Relaxed structures from a DFT study of these cases:
- MoCl5 adsorbed on a full inhibitor layer of 3-hexyne (bound by hexyne → C6H9* + ½ H2; 3.4 per nm²) on bare Co(0001)
- the reaction MoCl5 → MoCl4* + Cl* at a full inhibitor layer of 3-hexyne (bound by hexyne → C6H9* + ½ H2; 3.4 per nm²) on bare Co(0001)
- MoCl5 adsorbed on a full inhibitor layer of 3-hexyne (bound by hexyne → C6H9* + ½ H2; 3.4 per nm²), less one molecule per cell, on bare Co(0001)
- the reaction MoCl5 → MoCl4* + Cl* at a full inhibitor layer of 3-hexyne (bound by hexyne → C6H9* + ½ H2; 3.4 per nm²), less one molecule per cell, on bare Co(0001)

They can include metastable forms and reference structures, such as a clean host or a free molecule. Learned potentials proposed many of the starting structures, and made any amorphous part.

A slab (C30Cl5Co112H45Mo, net moment 199.5 μB), relaxed in r2SCAN+rVV10 with the first 56 atoms held:
193
Lattice="13.0347 0 0 -6.5174 11.2884 0 0 0 27.5" pbc="T T F"
Co 3.724 0.537 6
Co 10.242 0.537 6
Co -0.466 1.344 6
Co 6.052 1.344 6
Co 1.862 2.15 6
Co 8.38 2.15 6
Co 4.19 2.957 6
Co 10.707 2.957 6
Co 0 3.763 6
Co 6.517 3.763 6
Co 2.328 4.569 6
Co 8.845 4.569 6
Co -1.862 5.375 6
Co 4.655 5.375 6
Co 0.465 6.182 6
Co 6.983 6.182 6
Co -3.724 6.988 6
Co 2.793 6.988 6
Co -1.397 7.794 6
Co 5.121 7.794 6
Co 0.931 8.601 6
Co 7.448 8.601 6
Co -3.259 9.407 6
Co 3.259 9.407 6
Co -0.931 10.213 6
Co 5.586 10.213 6
Co -5.121 11.02 6
Co 1.397 11.02 6
Co 5.121 0.269 8.001
Co 11.638 0.269 8.001
Co 0.931 1.075 8.001
Co 7.448 1.075 8.001
Co 3.259 1.881 8.001
Co 9.776 1.881 8.001
Co -0.931 2.688 8.001
Co 5.586 2.688 8.001
Co 1.397 3.494 8.001
Co 7.914 3.494 8.001
Co 3.724 4.3 8.001
Co 10.242 4.3 8.001
Co -0.465 5.107 8.001
Co 6.052 5.107 8.001
Co 1.862 5.913 8.001
Co 8.38 5.913 8.001
Co -2.328 6.719 8.001
Co 4.19 6.719 8.001
Co 0 7.526 8.001
Co 6.517 7.526 8.001
Co -4.19 8.332 8.001
Co 2.328 8.332 8.001
Co -1.862 9.138 8.001
Co 4.655 9.138 8.001
Co 0.466 9.945 8.001
Co 6.983 9.945 8.001
Co -3.724 10.751 8.001
Co 2.793 10.751 8.001
Co 3.724 0.555 10.02
Co 8.843 4.563 10.044
Co -1.844 5.373 10.043
Co -3.718 6.991 10.021
Co -1.376 7.804 10.022
Co -3.263 9.415 10.027
Co -0.914 10.221 10.041
Co -5.13 11.032 10.046
Co 10.247 0.542 10.089
Co -0.45 1.346 10.051
Co 6.058 1.361 10.083
Co 8.403 2.145 10.094
Co 1.87 2.156 10.062
Co 10.7 2.936 10.055
Co 4.203 2.968 10.087
Co 0.004 3.794 10.054
Co 6.523 3.757 10.096
Co 2.345 4.568 10.058
Co 4.659 5.352 10.068
Co 0.464 6.198 10.08
Co 6.976 6.182 10.079
Co 2.788 7.005 10.053
Co 5.137 7.796 10.066
Co 0.941 8.636 10.091
Co 7.441 8.585 10.058
Co 3.264 9.41 10.084
Co 5.575 10.204 10.062
Co 1.401 11.029 10.074
Co -0.926 2.692 11.929
Co 10.278 4.288 11.924
Co -2.323 6.734 11.913
Co 4.208 6.727 11.929
Co -4.178 8.341 11.949
Co -1.89 9.128 11.919
Co 7.003 9.936 11.938
Co -3.734 10.748 11.926
Co 5.048 0.239 11.962
Co 11.725 0.26 12.015
Co 0.951 1.076 12.039
Co 3.296 1.852 12.018
Co 1.35 3.488 11.993
Co 7.912 3.559 12.046
Co 1.876 5.897 11.986
Co 8.471 5.921 11.978
Co -0.037 7.598 12.031
Co 2.763 10.713 12.041
Co 7.466 1.132 12.057
Co 9.79 1.903 12.11
Co 5.588 2.649 12.107
Co 3.694 4.326 12.092
Co -0.496 5.115 12.083
Co 6.02 5.084 12.06
Co 6.514 7.552 12.081
Co 2.284 8.27 12.077
Co 4.631 9.177 12.078
Co 0.43 9.977 12.069
C 6.53 0.036 13.446
C 10.276 0.49 13.443
C 7.117 6.223 13.446
C 1.929 2.18 13.507
C 2.801 3.245 13.486
C 7.554 4.92 13.509
C 0.401 6.246 13.47
C 5.804 1.213 13.573
C 1.439 7.143 13.551
C 4.252 10.491 13.552
C 3.297 4.406 14.136
C -0.498 5.373 14.129
C 6.875 7.449 14.106
H -4.107 8.177 14.059
C 0.211 10.119 14.141
C 9.985 1.656 14.182
H -1.08 2.538 14.332
H 2.488 5.074 14.416
H -2.089 6.82 14.352
H -1.871 9.602 14.414
H 1.208 9.961 14.538
H 0.502 1.02 14.638
H 8.994 1.696 14.628
H -0.066 4.481 14.577
H 8.958 3.874 14.685
H 5.363 4.042 14.701
H 5.949 7.529 14.668
C 8.007 8.266 14.667
H -5.282 9.325 14.744
C 1.483 1.489 14.783
H 7.348 3.28 14.837
C 7.927 4.206 14.794
H -2.545 5.184 14.808
C -1.726 5.901 14.826
H 3.161 7.079 14.765
C 5.145 1.391 14.947
C 2.143 7.477 14.857
H -0.727 8.353 14.922
H 2.285 8.553 14.927
H 4.534 8.82 14.864
C -0.893 9.427 14.882
C 4.563 9.908 14.925
H 4.476 0.527 15.035
H 2.171 0.654 14.951
H 4.491 2.254 14.957
C 11.084 2.329 14.963
C 4.48 4.569 15.049
H 4.741 5.626 15.13
H 5.602 10.16 15.168
H 10.758 3.266 15.411
H 8.291 7.913 15.666
H 11.436 1.687 15.781
H 2.605 10.311 15.817
H 0.808 3.242 15.89
H -1.521 6.134 15.88
H -0.961 9.785 15.917
C 1.467 2.379 16.018
H 6.865 0.671 16.078
H 4.244 4.22 16.064
C 7.783 5 16.082
H 1.404 5.871 16.137
H 8.461 5.851 16.11
C 1.516 6.957 16.146
C 3.665 10.372 16.07
C 6.061 1.405 16.168
H 2.468 2.749 16.245
H 6.773 5.38 16.231
H 6.511 2.383 16.34
H 0.534 7.392 16.33
H 10.388 0.109 16.364
H 1.114 1.805 16.875
H 8.034 4.371 16.939
H 3.853 9.751 16.946
H 2.157 7.22 16.99
H 5.482 1.155 17.059
Cl -3.649 10.515 17.084
Cl 6.153 7.977 17.558
Cl 6.351 11.179 18.119
Cl -3.689 7.477 18.217
Mo -5.186 9.328 18.309
Cl -5.019 9.524 20.522

A slab (C30Cl5Co112H45Mo, net moment 199.5 μB), relaxed in r2SCAN+rVV10 with the first 56 atoms held:
193
Lattice="13.0347 0 0 -6.5174 11.2884 0 0 0 27.5" pbc="T T F"
Co 3.724 0.537 6
Co 10.242 0.537 6
Co -0.466 1.344 6
Co 6.052 1.344 6
Co 1.862 2.15 6
Co 8.38 2.15 6
Co 4.19 2.957 6
Co 10.707 2.957 6
Co 0 3.763 6
Co 6.517 3.763 6
Co 2.328 4.569 6
Co 8.845 4.569 6
Co -1.862 5.375 6
Co 4.655 5.375 6
Co 0.465 6.182 6
Co 6.983 6.182 6
Co -3.724 6.988 6
Co 2.793 6.988 6
Co -1.397 7.794 6
Co 5.121 7.794 6
Co 0.931 8.601 6
Co 7.448 8.601 6
Co -3.259 9.407 6
Co 3.259 9.407 6
Co -0.931 10.213 6
Co 5.586 10.213 6
Co -5.121 11.02 6
Co 1.397 11.02 6
Co 5.121 0.269 8.001
Co 11.638 0.269 8.001
Co 0.931 1.075 8.001
Co 7.448 1.075 8.001
Co 3.259 1.881 8.001
Co 9.776 1.881 8.001
Co -0.931 2.688 8.001
Co 5.586 2.688 8.001
Co 1.397 3.494 8.001
Co 7.914 3.494 8.001
Co 3.724 4.3 8.001
Co 10.242 4.3 8.001
Co -0.465 5.107 8.001
Co 6.052 5.107 8.001
Co 1.862 5.913 8.001
Co 8.38 5.913 8.001
Co -2.328 6.719 8.001
Co 4.19 6.719 8.001
Co 0 7.526 8.001
Co 6.517 7.526 8.001
Co -4.19 8.332 8.001
Co 2.328 8.332 8.001
Co -1.862 9.138 8.001
Co 4.655 9.138 8.001
Co 0.466 9.945 8.001
Co 6.983 9.945 8.001
Co -3.724 10.751 8.001
Co 2.793 10.751 8.001
Co 3.723 0.555 10.02
Co 8.843 4.562 10.044
Co -1.844 5.373 10.043
Co -3.719 6.991 10.022
Co -1.377 7.803 10.022
Co -3.263 9.415 10.026
Co -0.914 10.221 10.041
Co -5.13 11.031 10.046
Co 10.246 0.542 10.089
Co -0.45 1.345 10.052
Co 6.058 1.361 10.082
Co 8.403 2.145 10.094
Co 1.871 2.155 10.064
Co 10.701 2.935 10.055
Co 4.202 2.968 10.087
Co 0.005 3.793 10.054
Co 6.523 3.757 10.097
Co 2.344 4.567 10.059
Co 4.66 5.351 10.067
Co 0.463 6.198 10.08
Co 6.976 6.183 10.079
Co 2.788 7.004 10.053
Co 5.136 7.795 10.066
Co 0.942 8.637 10.092
Co 7.442 8.585 10.057
Co 3.264 9.409 10.084
Co 5.575 10.203 10.062
Co 1.4 11.028 10.074
Co -0.925 2.691 11.929
Co 10.278 4.287 11.924
Co -2.323 6.733 11.914
Co 4.206 6.726 11.926
Co -4.178 8.342 11.948
Co -1.891 9.129 11.919
Co 7.002 9.935 11.938
Co -3.735 10.747 11.925
Co 5.048 0.239 11.962
Co 11.725 0.259 12.015
Co 0.951 1.075 12.041
Co 3.296 1.852 12.02
Co 1.351 3.487 11.995
Co 7.913 3.559 12.047
Co 1.875 5.896 11.987
Co 8.471 5.922 11.978
Co -0.037 7.599 12.031
Co 2.762 10.71 12.041
Co 7.465 1.132 12.057
Co 9.789 1.901 12.108
Co 5.588 2.65 12.106
Co 3.694 4.326 12.093
Co -0.494 5.113 12.08
Co 6.02 5.084 12.06
Co 6.515 7.553 12.079
Co 2.284 8.268 12.078
Co 4.63 9.174 12.078
Co 0.43 9.976 12.069
C 6.521 0.033 13.443
C 10.279 0.489 13.441
C 7.119 6.225 13.445
C 1.932 2.18 13.509
C 2.803 3.246 13.487
C 7.548 4.919 13.508
C 0.396 6.244 13.466
C 5.809 1.216 13.571
C 1.43 7.146 13.552
C 4.249 10.488 13.55
C 3.293 4.411 14.135
C -0.504 5.371 14.125
C 6.872 7.45 14.106
H -4.117 8.201 14.073
C 0.202 10.114 14.137
C 9.984 1.654 14.181
H -1.09 2.557 14.328
H -2.107 6.808 14.323
H 2.478 5.073 14.413
H -1.88 9.589 14.399
H 1.196 9.962 14.54
H 0.503 1.029 14.648
H 8.993 1.69 14.63
H -0.07 4.483 14.58
H 8.941 3.851 14.679
H 5.363 4.072 14.701
H 5.941 7.525 14.662
C 7.994 8.271 14.678
C 1.486 1.494 14.788
H 7.321 3.285 14.838
C 7.915 4.201 14.792
H -2.553 5.172 14.79
C -1.74 5.896 14.809
H 3.148 7.094 14.771
H -5.306 9.327 14.765
C 5.156 1.402 14.948
C 2.127 7.482 14.861
H -0.735 8.346 14.917
H 2.26 8.559 14.936
H 4.531 8.819 14.865
C -0.904 9.42 14.873
C 4.557 9.907 14.925
H 4.463 0.557 15.029
H 2.171 0.656 14.958
H 4.528 2.284 14.965
C 11.081 2.331 14.962
C 4.474 4.589 15.048
H 4.723 5.65 15.126
H 5.595 10.162 15.17
H 10.747 3.259 15.424
H 8.277 7.91 15.674
H 11.445 1.682 15.769
H 2.598 10.331 15.803
H 0.807 3.247 15.889
H -1.545 6.14 15.862
H -0.981 9.781 15.906
C 1.475 2.391 16.018
H 6.852 0.619 16.076
H 4.241 4.242 16.064
C 7.789 4.999 16.079
H 8.486 5.835 16.105
H 1.414 5.863 16.139
C 1.504 6.951 16.147
C 3.656 10.373 16.066
C 6.075 1.382 16.166
H 2.474 2.774 16.233
H 6.788 5.401 16.229
H 6.562 2.341 16.34
H 0.512 7.366 16.327
H 10.393 0.104 16.371
H 1.133 1.819 16.88
H 8.026 4.365 16.937
H 3.825 9.741 16.939
H 2.136 7.226 16.994
H 5.488 1.152 17.058
Cl -3.626 10.468 17.072
Cl 6.137 7.966 17.558
Cl 6.366 11.172 18.057
Cl -3.713 7.444 18.246
Mo -5.189 9.31 18.294
Cl -5.043 9.546 20.504

A slab (C30Cl5Co112H45Mo, net moment 200.2 μB), relaxed in r2SCAN+rVV10 with the first 56 atoms held:
193
Lattice="13.0347 0 0 -6.5174 11.2884 0 0 0 27.5" pbc="T T F"
Co 3.724 0.537 6
Co 10.242 0.537 6
Co -0.466 1.344 6
Co 6.052 1.344 6
Co 1.862 2.15 6
Co 8.38 2.15 6
Co 4.19 2.957 6
Co 10.707 2.957 6
Co 0 3.763 6
Co 6.517 3.763 6
Co 2.328 4.569 6
Co 8.845 4.569 6
Co -1.862 5.375 6
Co 4.655 5.375 6
Co 0.465 6.182 6
Co 6.983 6.182 6
Co -3.724 6.988 6
Co 2.793 6.988 6
Co -1.397 7.794 6
Co 5.121 7.794 6
Co 0.931 8.601 6
Co 7.448 8.601 6
Co -3.259 9.407 6
Co 3.259 9.407 6
Co -0.931 10.213 6
Co 5.586 10.213 6
Co -5.121 11.02 6
Co 1.397 11.02 6
Co 5.121 0.269 8.001
Co 11.638 0.269 8.001
Co 0.931 1.075 8.001
Co 7.448 1.075 8.001
Co 3.259 1.881 8.001
Co 9.776 1.881 8.001
Co -0.931 2.688 8.001
Co 5.586 2.688 8.001
Co 1.397 3.494 8.001
Co 7.914 3.494 8.001
Co 3.724 4.3 8.001
Co 10.242 4.3 8.001
Co -0.465 5.107 8.001
Co 6.052 5.107 8.001
Co 1.862 5.913 8.001
Co 8.38 5.913 8.001
Co -2.328 6.719 8.001
Co 4.19 6.719 8.001
Co 0 7.526 8.001
Co 6.517 7.526 8.001
Co -4.19 8.332 8.001
Co 2.328 8.332 8.001
Co -1.862 9.138 8.001
Co 4.655 9.138 8.001
Co 0.466 9.945 8.001
Co 6.983 9.945 8.001
Co -3.724 10.751 8.001
Co 2.793 10.751 8.001
Co 3.725 0.544 10.035
Co -0.448 1.348 10.044
Co 10.705 2.947 10.048
Co -1.842 5.377 10.039
Co -3.724 6.996 10.034
Co 2.789 7.006 10.047
Co -1.381 7.811 10.032
Co -0.914 10.209 10.042
Co 10.249 0.548 10.08
Co 6.054 1.354 10.067
Co 1.873 2.155 10.06
Co 8.411 2.156 10.073
Co 4.201 2.969 10.081
Co 6.529 3.745 10.085
Co 0.007 3.797 10.052
Co 2.344 4.567 10.059
Co 8.842 4.582 10.053
Co 4.656 5.347 10.058
Co 0.463 6.201 10.073
Co 6.974 6.183 10.087
Co 5.139 7.801 10.075
Co 0.947 8.636 10.088
Co 7.445 8.582 10.062
Co -3.261 9.419 10.056
Co 3.27 9.408 10.082
Co 5.578 10.207 10.061
Co -5.12 11.027 10.055
Co 1.402 11.031 10.068
Co -0.927 2.703 11.92
Co 10.264 4.299 11.921
Co -2.329 6.718 11.91
Co 4.2 6.717 11.915
Co 6.986 9.931 11.931
Co 5.09 0.246 11.96
Co 11.729 0.271 12.014
Co 0.945 1.077 12.033
Co 7.478 1.166 12.023
Co 3.298 1.85 12.013
Co 1.349 3.48 11.995
Co 7.919 3.575 12.04
Co 5.997 5.051 12.038
Co 1.876 5.891 11.978
Co 8.436 5.943 12.029
Co -0.028 7.604 12.031
Co -4.194 8.322 11.994
Co -1.854 9.121 11.975
Co 2.775 10.727 12.019
Co -3.741 10.775 11.986
Co 9.795 1.919 12.091
Co 5.583 2.638 12.086
Co 3.688 4.316 12.102
Co -0.499 5.124 12.078
Co 6.502 7.549 12.096
Co 2.292 8.265 12.074
Co 4.625 9.187 12.1
Co 0.457 9.984 12.064
C 6.689 0.076 13.447
C 10.277 0.521 13.425
C 1.926 2.144 13.513
C 2.772 3.23 13.484
C 7.521 4.913 13.524
C 6.887 6.135 13.461
C 0.426 6.236 13.458
C 5.866 1.188 13.556
C 1.455 7.142 13.552
C 4.228 10.516 13.568
Cl -3.233 9.487 13.832
C 9.995 1.709 14.138
C 3.265 4.388 14.142
C -0.492 5.382 14.117
C 6.42 7.275 14.152
C 0.585 10.24 14.172
H -1.027 2.47 14.293
H 1.657 10.177 14.32
H 2.456 5.067 14.384
H 5.36 7.246 14.399
H -0.081 4.469 14.539
H -1.952 6.938 14.462
H 0.546 0.921 14.635
H 9.009 1.766 14.594
H 8.928 3.878 14.705
C 1.486 1.462 14.802
H 5.334 4.108 14.756
C 7.893 4.199 14.81
H -2.562 5.318 14.769
H 3.188 7.129 14.756
C 5.267 1.419 14.943
H 4.632 2.294 14.947
C 11.103 2.382 14.904
H 7.32 3.27 14.855
C -1.678 5.952 14.852
C 2.146 7.449 14.874
H 2.227 0.685 15.021
H -0.441 8.502 14.962
H 2.205 8.526 15.004
H 4.618 8.923 14.967
H 7.236 9.116 14.969
C 4.568 10.011 14.968
H 4.575 0.579 15.074
C 4.4 4.527 15.118
H 8.304 7.726 15.067
C 7.265 8.038 15.13
H 10.829 3.381 15.242
C -0.245 9.545 15.212
H 5.589 10.349 15.171
H 4.575 5.583 15.325
H -1.209 10.021 15.358
H 7.245 1.098 15.823
H 11.382 1.804 15.795
H 0.649 3.203 15.814
H -1.457 6.067 15.921
C 1.357 2.393 16.001
H 2.652 10.115 16.039
C 6.253 1.447 16.121
H 4.159 4.052 16.08
C 7.748 4.973 16.114
H 1.58 5.724 16.093
C 1.57 6.814 16.137
C 3.682 10.46 16.13
H 10.167 0.254 16.234
H 8.433 5.82 16.154
H 6.912 7.857 16.151
H 0.283 9.557 16.171
H 2.319 2.837 16.257
H 6.737 5.35 16.262
H 0.544 7.129 16.321
H 6.356 2.451 16.535
H 5.91 0.8 16.927
H 1.009 1.833 16.869
H 7.989 4.314 16.952
H 2.169 7.118 16.999
H 4.084 10.05 17.058
Cl -2.887 8.238 17.352
Cl 6.932 10.442 17.758
Cl 3.508 0.607 18.195
Mo -4.006 9.874 18.477
Cl -3.909 9.065 20.581

A slab (C30Cl5Co112H45Mo, net moment 200.3 μB), relaxed in r2SCAN+rVV10 with the first 56 atoms held:
193
Lattice="13.0347 0 0 -6.5174 11.2884 0 0 0 27.5" pbc="T T F"
Co 3.724 0.537 6
Co 10.242 0.537 6
Co -0.466 1.344 6
Co 6.052 1.344 6
Co 1.862 2.15 6
Co 8.38 2.15 6
Co 4.19 2.957 6
Co 10.707 2.957 6
Co 0 3.763 6
Co 6.517 3.763 6
Co 2.328 4.569 6
Co 8.845 4.569 6
Co -1.862 5.375 6
Co 4.655 5.375 6
Co 0.465 6.182 6
Co 6.983 6.182 6
Co -3.724 6.988 6
Co 2.793 6.988 6
Co -1.397 7.794 6
Co 5.121 7.794 6
Co 0.931 8.601 6
Co 7.448 8.601 6
Co -3.259 9.407 6
Co 3.259 9.407 6
Co -0.931 10.213 6
Co 5.586 10.213 6
Co -5.121 11.02 6
Co 1.397 11.02 6
Co 5.121 0.269 8.001
Co 11.638 0.269 8.001
Co 0.931 1.075 8.001
Co 7.448 1.075 8.001
Co 3.259 1.881 8.001
Co 9.776 1.881 8.001
Co -0.931 2.688 8.001
Co 5.586 2.688 8.001
Co 1.397 3.494 8.001
Co 7.914 3.494 8.001
Co 3.724 4.3 8.001
Co 10.242 4.3 8.001
Co -0.465 5.107 8.001
Co 6.052 5.107 8.001
Co 1.862 5.913 8.001
Co 8.38 5.913 8.001
Co -2.328 6.719 8.001
Co 4.19 6.719 8.001
Co 0 7.526 8.001
Co 6.517 7.526 8.001
Co -4.19 8.332 8.001
Co 2.328 8.332 8.001
Co -1.862 9.138 8.001
Co 4.655 9.138 8.001
Co 0.466 9.945 8.001
Co 6.983 9.945 8.001
Co -3.724 10.751 8.001
Co 2.793 10.751 8.001
Co 3.727 0.546 10.04
Co -0.447 1.346 10.045
Co 10.706 2.947 10.047
Co -1.842 5.377 10.037
Co -3.725 6.996 10.033
Co -1.385 7.811 10.029
Co -0.918 10.209 10.049
Co 10.249 0.547 10.079
Co 6.058 1.349 10.06
Co 1.877 2.153 10.063
Co 8.41 2.157 10.073
Co 4.201 2.971 10.085
Co 6.534 3.746 10.081
Co 0.009 3.795 10.053
Co 2.346 4.566 10.068
Co 8.842 4.581 10.054
Co 4.655 5.346 10.061
Co 0.464 6.199 10.072
Co 6.973 6.183 10.084
Co 2.788 7.003 10.051
Co 5.135 7.798 10.075
Co 0.946 8.635 10.083
Co 7.443 8.581 10.058
Co -3.263 9.419 10.055
Co 3.271 9.405 10.082
Co 5.576 10.206 10.062
Co -5.12 11.026 10.054
Co 1.403 11.026 10.066
Co -0.926 2.701 11.921
Co 10.263 4.3 11.919
Co -2.332 6.718 11.907
Co 4.198 6.715 11.921
Co 6.986 9.931 11.928
Co 5.089 0.252 11.969
Co 11.728 0.268 12.015
Co 0.947 1.076 12.033
Co 7.489 1.152 12.012
Co 3.3 1.857 12.024
Co 1.349 3.475 11.999
Co 6.001 5.049 12.032
Co 1.875 5.895 11.988
Co 8.434 5.946 12.028
Co -0.038 7.603 12.019
Co -4.199 8.322 11.99
Co -1.862 9.123 11.974
Co 2.776 10.724 12.017
Co -3.743 10.779 11.985
Co 9.798 1.918 12.086
Co 5.585 2.647 12.054
Co 7.923 3.574 12.051
Co 3.685 4.319 12.13
Co -0.498 5.12 12.072
Co 6.494 7.547 12.09
Co 2.286 8.266 12.073
Co 4.626 9.184 12.108
Co 0.455 9.977 12.064
C 10.271 0.52 13.425
C 6.888 6.144 13.449
C 6.673 0.048 13.451
C 5.961 1.222 13.519
C 1.934 2.142 13.521
C 2.763 3.241 13.508
C 7.524 4.922 13.53
C 0.396 6.251 13.452
C 1.425 7.157 13.549
C 4.221 10.516 13.573
Cl -3.254 9.488 13.83
C 10.002 1.715 14.133
C -0.513 5.384 14.108
C 6.38 7.268 14.14
C 3.184 4.427 14.169
C 0.553 10.217 14.181
H -1.022 2.479 14.288
H 1.622 10.144 14.342
H 2.327 5.064 14.353
H -2.003 6.919 14.422
H 5.329 7.182 14.412
H -0.09 4.485 14.55
H 0.548 0.906 14.622
H 9.013 1.786 14.579
H 8.918 3.898 14.74
H -2.591 5.292 14.734
C 1.486 1.447 14.798
H 5.369 2.808 14.792
C 7.889 4.241 14.835
H 5.253 4.612 14.847
C -1.718 5.94 14.823
H 3.15 7.163 14.757
C 5.513 1.74 14.868
C 11.113 2.376 14.904
H 7.301 3.33 14.91
C 2.105 7.468 14.874
H -0.567 8.502 14.904
H 7.188 9.138 14.898
H 2.227 0.668 15.011
H 4.509 1.329 15.041
H 2.154 8.545 15.01
H 4.595 8.923 14.974
C 4.551 10.011 14.976
H 8.255 7.754 15.051
C 7.216 8.067 15.1
C 4.237 4.65 15.229
C -0.315 9.523 15.191
H 5.573 10.343 15.187
H 10.837 3.367 15.262
H -1.251 10.055 15.344
H 4.099 5.641 15.662
H 7.468 1.517 15.826
H 11.402 1.782 15.781
H 0.649 3.183 15.817
H -1.514 6.069 15.894
C 1.349 2.367 16.006
H 2.624 10.157 16.025
C 6.408 1.42 16.066
H 4.148 3.932 16.052
C 7.755 5.045 16.123
H 1.561 5.738 16.099
C 1.526 6.828 16.133
H 6.856 7.92 16.124
C 3.662 10.47 16.132
H 8.452 5.882 16.152
H 0.207 9.471 16.152
H 10.177 0.262 16.252
H 2.31 2.802 16.277
H 6.749 5.441 16.262
H 0.491 7.122 16.297
H 6.247 0.412 16.439
H 0.986 1.801 16.864
H 6.186 2.107 16.886
H 7.98 4.397 16.973
H 2.104 7.151 17.003
H 4.042 10.036 17.06
Cl -2.911 8.073 17.459
Cl 3.688 0.448 17.83
Cl 6.951 10.433 17.83
Mo -3.95 9.86 18.426
Cl -3.785 9.419 20.626

A slab (C24Cl5Co112H36Mo, net moment 200.9 μB), relaxed in r2SCAN+rVV10 with the first 56 atoms held:
178
Lattice="13.0347 0 0 -6.5174 11.2884 0 0 0 25" pbc="T T F"
Co 3.724 0.537 6
Co 10.242 0.537 6
Co -0.466 1.344 6
Co 6.052 1.344 6
Co 1.862 2.15 6
Co 8.38 2.15 6
Co 4.19 2.957 6
Co 10.707 2.957 6
Co 0 3.763 6
Co 6.517 3.763 6
Co 2.328 4.569 6
Co 8.845 4.569 6
Co -1.862 5.375 6
Co 4.655 5.375 6
Co 0.465 6.182 6
Co 6.983 6.182 6
Co -3.724 6.988 6
Co 2.793 6.988 6
Co -1.397 7.794 6
Co 5.121 7.794 6
Co 0.931 8.601 6
Co 7.448 8.601 6
Co -3.259 9.407 6
Co 3.259 9.407 6
Co -0.931 10.213 6
Co 5.586 10.213 6
Co -5.121 11.02 6
Co 1.397 11.02 6
Co 5.121 0.269 8.001
Co 11.638 0.269 8.001
Co 0.931 1.075 8.001
Co 7.448 1.075 8.001
Co 3.259 1.881 8.001
Co 9.776 1.881 8.001
Co -0.931 2.688 8.001
Co 5.586 2.688 8.001
Co 1.397 3.494 8.001
Co 7.914 3.494 8.001
Co 3.724 4.3 8.001
Co 10.242 4.3 8.001
Co -0.465 5.107 8.001
Co 6.052 5.107 8.001
Co 1.862 5.913 8.001
Co 8.38 5.913 8.001
Co -2.328 6.719 8.001
Co 4.19 6.719 8.001
Co 0 7.526 8.001
Co 6.517 7.526 8.001
Co -4.19 8.332 8.001
Co 2.328 8.332 8.001
Co -1.862 9.138 8.001
Co 4.655 9.138 8.001
Co 0.466 9.945 8.001
Co 6.983 9.945 8.001
Co -3.724 10.751 8.001
Co 2.793 10.751 8.001
Co 6.069 1.35 10.027
Co 10.705 2.944 10.049
Co 0.003 3.798 10.042
Co 6.53 3.766 10.046
Co 2.351 4.571 10.035
Co 4.663 5.351 10.043
Co 2.796 7.014 10.026
Co -1.377 7.764 9.988
Co -3.269 9.423 10.006
Co -0.905 10.25 10.031
Co 10.244 0.546 10.076
Co 3.719 0.551 10.084
Co -0.441 1.343 10.056
Co 1.875 2.14 10.08
Co 8.406 2.164 10.056
Co 4.169 2.954 10.091
Co 8.846 4.591 10.064
Co -1.841 5.376 10.058
Co 0.471 6.186 10.073
Co 6.984 6.195 10.115
Co -3.71 6.992 10.064
Co 5.15 7.8 10.084
Co 0.925 8.635 10.102
Co 7.439 8.587 10.086
Co 3.281 9.405 10.077
Co 5.585 10.21 10.075
Co -5.141 11.033 10.067
Co 1.412 11.002 10.057
Co -1.82 9.134 11.829
Co 7.479 1.093 11.906
Co -0.926 2.702 11.922
Co 5.612 2.664 11.918
Co 10.277 4.305 11.929
Co 1.894 5.896 11.944
Co 4.208 6.716 11.903
Co 5.123 0.293 11.998
Co 11.718 0.281 12.005
Co 1.349 3.497 11.955
Co 7.922 3.549 12.032
Co 5.997 5.046 12.041
Co -2.307 6.751 11.986
Co -0.008 7.573 12.03
Co -4.147 8.33 11.988
Co 2.305 8.275 12.034
Co 7.012 9.916 12.006
Co -3.737 10.73 11.953
Co 2.741 10.703 12.032
Co 0.958 1.141 12.141
Co 9.775 1.911 12.077
Co 3.719 4.319 12.087
Co -0.503 5.146 12.108
Co 8.417 5.904 12.081
Co 6.499 7.53 12.149
Co 4.645 9.192 12.09
Co 3.335 1.863 12.227
Co 0.44 9.977 12.154
C 10.234 0.515 13.393
C 2.673 3.396 13.494
C 6.779 6.046 13.54
C 0.609 6.138 13.49
C 1.517 7.163 13.512
C 4.217 10.521 13.539
C 1.786 2.354 13.634
C 7.459 4.853 13.565
Cl -3.166 7.501 14.012
Cl -4.804 10.326 14.01
C 9.914 1.682 14.119
Mo -2.28 9.916 14.073
Cl 4.744 1.016 14.239
C 3.416 4.399 14.156
C -0.219 5.278 14.224
C 6.246 7.14 14.248
H -1.091 2.331 14.339
H 0.136 4.258 14.314
H 5.158 7.109 14.313
H 2.828 5.275 14.399
Cl 0.127 9.82 14.493
H 8.928 1.689 14.576
H 8.886 3.756 14.639
H 5.288 3.487 14.746
H 3.299 7.172 14.651
C 2.29 7.592 14.748
H 2.424 8.669 14.702
C 7.861 4.075 14.809
C 10.994 2.4 14.878
H 7.278 3.15 14.858
H 0.574 1.195 15.004
C 1.432 1.867 15.042
H 10.773 3.455 15.028
H 4.613 8.971 14.969
C 4.52 10.054 14.955
C 4.516 4.138 15.142
H 5.517 10.443 15.196
H 2.276 1.24 15.344
H -2.12 5.406 15.28
H 4.979 5.081 15.43
C -1.087 5.745 15.358
H -1.103 6.829 15.436
C 6.878 7.789 15.45
H 7.952 7.658 15.491
H 6.678 8.852 15.5
H 2.496 10.342 15.74
H 11.151 1.957 15.872
C 3.534 10.491 16.039
C 1.202 2.908 16.136
H 0.197 3.327 16.104
H 1.911 3.732 16.083
H 4.124 3.662 16.051
C 1.722 7.204 16.105
C 7.812 4.792 16.151
H 8.463 5.666 16.156
H 1.583 6.125 16.19
H 10.164 0.254 16.294
H -0.686 5.347 16.297
H 0.767 7.694 16.29
H 6.808 5.113 16.42
H 6.446 7.342 16.353
Cl -2.582 9.642 16.438
H 8.161 4.108 16.928
H 2.418 7.515 16.887
H 3.711 9.913 16.948
H 1.32 2.426 17.108
